Relaxed point defects in TiMg6Se8 (Fm-3m)

Each is one defect in a periodic cell, named by the atoms that it adds and removes. Nearby atoms may have rearranged, and its site needn't be the most stable one. Unless it was free, the lattice is the bulk crystal's, which may come from another functional.

One interstitial Ag atom (AgMg24Se32Ti4, net moment 1 μB), relaxed in r2SCAN+rVV10 with the lattice free:
61
Lattice="-0.0001 0.0015 -10.8621 10.8611 -0.0001 0.0001 0.0001 -10.8621 0.0015" pbc="T T T"
Se 0.014 -2.617 -10.859
Se 5.445 -5.419 -8.266
Se 0.014 -10.855 -8.233
Mg 0.014 -8.146 -8.162
Mg 0.014 -2.698 -8.153
Mg 2.685 -10.847 -8.133
Mg 8.205 -10.847 -8.133
Se 2.74 -8.133 -8.149
Mg 5.445 -8.107 -8.122
Se 8.15 -8.133 -8.149
Mg 2.722 -5.417 -8.147
Mg 8.168 -5.417 -8.148
Se 2.743 -2.702 -8.15
Mg 5.445 -2.73 -8.122
Se 8.147 -2.702 -8.149
Se 5.445 -10.849 -8.033
Se 0.015 -5.419 -8.032
Se 2.852 -10.849 -5.433
Ti 5.445 -10.849 -5.432
Se 8.038 -10.849 -5.433
Se 5.445 -8.251 -5.434
Mg 2.722 -8.132 -5.433
Mg 8.168 -8.132 -5.433
Se 0.015 -8.016 -5.435
Ti 0.015 -5.418 -5.434
Se 2.617 -5.418 -5.434
Se 8.273 -5.418 -5.434
Se 0.014 -2.82 -5.432
Mg 2.722 -2.704 -5.434
Mg 8.168 -2.704 -5.434
Se 5.445 -2.585 -5.433
Se 5.445 -10.849 -2.832
Se 0.014 -5.416 -2.836
Mg 2.685 -10.85 -2.733
Mg 8.205 -10.851 -2.733
Mg 0.014 -8.138 -2.714
Se 2.743 -8.134 -2.718
Mg 5.445 -8.105 -2.746
Se 8.147 -8.134 -2.718
Mg 2.722 -5.418 -2.72
Mg 8.168 -5.419 -2.72
Mg 0.014 -2.69 -2.705
Se 2.74 -2.703 -2.718
Mg 5.445 -2.729 -2.745
Se 8.15 -2.703 -2.719
Se 0.014 -10.843 -2.633
Se 5.445 -5.417 -2.601
Ag 5.445 -10.851 -0.002
Ti 0.015 -10.85 -0.002
Se 2.676 -10.849 -0.002
Se 8.215 -10.85 -0.002
Se 0.014 -8.219 -0.009
Mg 2.685 -8.118 -0.001
Mg 8.205 -8.119 -0.001
Se 5.445 -8.019 -0.003
Se 2.852 -5.418 -0.003
Ti 5.445 -5.42 -0.002
Se 8.038 -5.419 -0.003
Se 5.445 -2.818 -0.003
Mg 2.685 -2.718 -0.004
Mg 8.205 -2.719 -0.004
